Relaxed structures from a DFT study of CH3NCHO adsorbed on Cu(111)

They can include metastable forms and reference structures, such as a clean host or a free molecule. Learned potentials proposed many of the starting structures, and made any amorphous part.

A slab (C2Cu64H4NO), relaxed in rev-vdW-DF2 with the first 32 atoms held:
72
Lattice="10.2041 0 0 -5.102 8.837 0 0 0 22.5" pbc="T T F"
Cu 1.276 0.736 6
Cu 3.826 0.736 6
Cu 6.378 0.736 6
Cu 8.929 0.736 6
Cu 0 2.946 6
Cu 2.551 2.946 6
Cu 5.102 2.946 6
Cu 7.653 2.946 6
Cu -1.276 5.155 6
Cu 1.275 5.155 6
Cu 3.826 5.155 6
Cu 6.378 5.155 6
Cu -2.551 7.364 6
Cu 0 7.364 6
Cu 2.551 7.364 6
Cu 5.102 7.364 6
Cu 0 0 8.083
Cu 2.551 0 8.083
Cu 5.102 0 8.083
Cu 7.653 0 8.083
Cu -1.276 2.209 8.083
Cu 1.275 2.209 8.083
Cu 3.826 2.209 8.083
Cu 6.378 2.209 8.083
Cu -2.551 4.418 8.083
Cu 0 4.418 8.083
Cu 2.551 4.418 8.083
Cu 5.102 4.418 8.083
Cu -3.827 6.628 8.083
Cu -1.276 6.628 8.083
Cu 1.276 6.628 8.083
Cu 3.826 6.628 8.083
Cu 5.069 1.486 10.14
Cu 7.623 1.49 10.139
Cu -1.311 3.695 10.13
Cu 1.245 3.694 10.144
Cu 3.798 3.697 10.141
Cu 6.348 3.699 10.137
Cu -0.031 5.908 10.14
Cu 2.521 5.908 10.145
Cu 5.075 5.91 10.14
Cu 1.245 8.119 10.139
Cu 3.801 8.118 10.142
Cu -0.013 1.474 10.171
Cu 2.504 1.479 10.171
Cu -2.586 5.937 10.177
Cu -3.84 8.124 10.202
Cu -1.327 8.107 10.173
Cu 3.822 0.769 12.18
Cu 6.342 0.756 12.205
Cu 8.863 0.752 12.19
Cu -0.049 2.989 12.184
Cu 2.525 2.99 12.19
Cu 5.068 2.964 12.206
Cu 7.612 2.964 12.199
Cu 6.325 5.149 12.184
Cu -1.298 5.151 12.174
Cu 1.243 5.176 12.206
Cu 3.787 5.17 12.208
Cu -0.009 7.377 12.183
Cu 2.51 7.381 12.208
Cu 5.032 7.359 12.18
Cu 1.226 0.784 12.298
Cu -2.571 7.358 12.353
O 1.248 0.682 14.269
N -2.668 7.536 14.315
C -3.279 8.555 14.875
H -2.502 5.541 14.993
H -0.981 6.461 14.996
C -2.064 6.532 15.189
H -3.304 8.592 15.982
H -2.215 6.779 16.253

A slab (C2Cu64H4NO), relaxed in rev-vdW-DF2 with the first 32 atoms held:
72
Lattice="10.2041 0 0 -5.102 8.837 0 0 0 22.5" pbc="T T F"
Cu 1.276 0.736 6
Cu 3.826 0.736 6
Cu 6.378 0.736 6
Cu 8.929 0.736 6
Cu 0 2.946 6
Cu 2.551 2.946 6
Cu 5.102 2.946 6
Cu 7.653 2.946 6
Cu -1.276 5.155 6
Cu 1.275 5.155 6
Cu 3.826 5.155 6
Cu 6.378 5.155 6
Cu -2.551 7.364 6
Cu 0 7.364 6
Cu 2.551 7.364 6
Cu 5.102 7.364 6
Cu 0 0 8.083
Cu 2.551 0 8.083
Cu 5.102 0 8.083
Cu 7.653 0 8.083
Cu -1.276 2.209 8.083
Cu 1.275 2.209 8.083
Cu 3.826 2.209 8.083
Cu 6.378 2.209 8.083
Cu -2.551 4.418 8.083
Cu 0 4.418 8.083
Cu 2.551 4.418 8.083
Cu 5.102 4.418 8.083
Cu -3.827 6.628 8.083
Cu -1.276 6.628 8.083
Cu 1.276 6.628 8.083
Cu 3.826 6.628 8.083
Cu -0.027 1.488 10.148
Cu 2.522 1.491 10.145
Cu 7.623 1.481 10.138
Cu -1.297 3.704 10.138
Cu 1.255 3.701 10.138
Cu -0.036 5.918 10.13
Cu -3.856 8.116 10.145
Cu -1.311 8.121 10.141
Cu 1.235 8.118 10.13
Cu 3.8 8.109 10.138
Cu 5.069 1.515 10.172
Cu 3.809 3.715 10.192
Cu 6.35 3.698 10.158
Cu -2.604 5.899 10.172
Cu 2.538 5.899 10.164
Cu 5.064 5.89 10.192
Cu 6.348 0.747 12.195
Cu 8.909 0.743 12.209
Cu 1.247 0.753 12.215
Cu 3.788 0.754 12.207
Cu 7.691 2.924 12.16
Cu -0.016 2.959 12.209
Cu 2.501 2.951 12.191
Cu -1.3 5.175 12.195
Cu 1.192 5.177 12.172
Cu -2.586 7.388 12.207
Cu -0.046 7.391 12.2
Cu 2.49 7.426 12.172
Cu 5.073 7.404 12.191
Cu 5.094 2.941 12.256
Cu 3.711 5.222 12.317
Cu 6.378 5.164 12.256
O 5.835 3.994 13.999
N 3.868 5.132 14.291
C 4.921 4.524 14.75
H 1.909 5.242 15.052
H 2.801 6.779 15.052
C 2.899 5.695 15.222
H 5.069 4.44 15.843
H 3.194 5.524 16.27

A slab (C2Cu64H4NO), relaxed in rev-vdW-DF2 with the first 32 atoms held:
72
Lattice="10.2041 0 0 -5.102 8.837 0 0 0 22.5" pbc="T T F"
Cu 1.276 0.736 6
Cu 3.826 0.736 6
Cu 6.378 0.736 6
Cu 8.929 0.736 6
Cu 0 2.946 6
Cu 2.551 2.946 6
Cu 5.102 2.946 6
Cu 7.653 2.946 6
Cu -1.276 5.155 6
Cu 1.275 5.155 6
Cu 3.826 5.155 6
Cu 6.378 5.155 6
Cu -2.551 7.364 6
Cu 0 7.364 6
Cu 2.551 7.364 6
Cu 5.102 7.364 6
Cu 0 0 8.083
Cu 2.551 0 8.083
Cu 5.102 0 8.083
Cu 7.653 0 8.083
Cu -1.276 2.209 8.083
Cu 1.275 2.209 8.083
Cu 3.826 2.209 8.083
Cu 6.378 2.209 8.083
Cu -2.551 4.418 8.083
Cu 0 4.418 8.083
Cu 2.551 4.418 8.083
Cu 5.102 4.418 8.083
Cu -3.827 6.628 8.083
Cu -1.276 6.628 8.083
Cu 1.276 6.628 8.083
Cu 3.826 6.628 8.083
Cu -0.034 1.486 10.14
Cu 2.521 1.49 10.139
Cu -1.304 3.696 10.141
Cu 1.246 3.699 10.137
Cu 3.791 3.695 10.13
Cu 6.347 3.694 10.144
Cu -2.581 5.907 10.145
Cu -0.027 5.91 10.14
Cu 5.071 5.908 10.14
Cu -3.858 8.119 10.14
Cu -1.301 8.118 10.142
Cu 5.089 1.474 10.171
Cu 7.606 1.478 10.171
Cu 2.515 5.936 10.176
Cu 1.261 8.124 10.202
Cu 3.774 8.106 10.174
Cu 1.239 0.756 12.205
Cu 3.761 0.752 12.19
Cu 8.923 0.768 12.18
Cu -0.035 2.963 12.205
Cu 2.51 2.963 12.198
Cu 5.052 2.989 12.184
Cu 7.626 2.99 12.19
Cu 1.222 5.148 12.183
Cu -1.316 5.17 12.208
Cu 3.803 5.151 12.174
Cu 6.345 5.176 12.206
Cu -2.593 7.381 12.208
Cu -0.071 7.358 12.179
Cu 5.092 7.376 12.184
Cu 6.328 0.784 12.298
Cu 2.528 7.357 12.353
O 6.351 0.682 14.269
N 2.41 7.522 14.315
C 1.808 8.546 14.874
H 2.532 5.523 14.989
H 4.072 6.411 14.999
C 2.991 6.505 15.188
H 1.775 8.579 15.981
H 2.84 6.752 16.252

A slab (C2Cu64H4NO), relaxed in rev-vdW-DF2 with the first 32 atoms held:
72
Lattice="10.2041 0 0 -5.102 8.837 0 0 0 22.5" pbc="T T F"
Cu 1.276 0.736 6
Cu 3.826 0.736 6
Cu 6.378 0.736 6
Cu 8.929 0.736 6
Cu 0 2.946 6
Cu 2.551 2.946 6
Cu 5.102 2.946 6
Cu 7.653 2.946 6
Cu -1.276 5.155 6
Cu 1.275 5.155 6
Cu 3.826 5.155 6
Cu 6.378 5.155 6
Cu -2.551 7.364 6
Cu 0 7.364 6
Cu 2.551 7.364 6
Cu 5.102 7.364 6
Cu 0 0 8.083
Cu 2.551 0 8.083
Cu 5.102 0 8.083
Cu 7.653 0 8.083
Cu -1.276 2.209 8.083
Cu 1.275 2.209 8.083
Cu 3.826 2.209 8.083
Cu 6.378 2.209 8.083
Cu -2.551 4.418 8.083
Cu 0 4.418 8.083
Cu 2.551 4.418 8.083
Cu 5.102 4.418 8.083
Cu -3.827 6.628 8.083
Cu -1.276 6.628 8.083
Cu 1.276 6.628 8.083
Cu 3.826 6.628 8.083
Cu 5.072 1.492 10.139
Cu 7.628 1.49 10.142
Cu 3.793 3.696 10.14
Cu 6.348 3.699 10.139
Cu -2.586 5.904 10.13
Cu -0.03 5.904 10.144
Cu 2.523 5.906 10.141
Cu 5.073 5.909 10.137
Cu -1.306 8.117 10.139
Cu 1.246 8.117 10.145
Cu 3.8 8.119 10.14
Cu -0.014 1.496 10.202
Cu 2.5 1.479 10.173
Cu -1.288 3.683 10.171
Cu 1.229 3.688 10.171
Cu -3.862 8.146 10.177
Cu 3.818 0.749 12.182
Cu 8.859 0.731 12.18
Cu 6.337 0.753 12.208
Cu 2.546 2.978 12.18
Cu 5.067 2.966 12.205
Cu 7.587 2.962 12.19
Cu -1.325 5.198 12.184
Cu 1.249 5.199 12.19
Cu 3.792 5.173 12.206
Cu 6.337 5.173 12.199
Cu -2.574 7.36 12.174
Cu -0.032 7.385 12.206
Cu 2.511 7.379 12.208
Cu 5.05 7.359 12.185
Cu -0.05 2.993 12.298
Cu 1.256 0.73 12.352
N 1.164 0.912 14.315
O -0.028 2.891 14.269
C 0.551 1.93 14.874
H -3.76 7.756 14.993
H -2.243 8.684 14.994
C -3.326 8.75 15.188
H 0.529 1.968 15.981
H 1.624 0.16 16.252
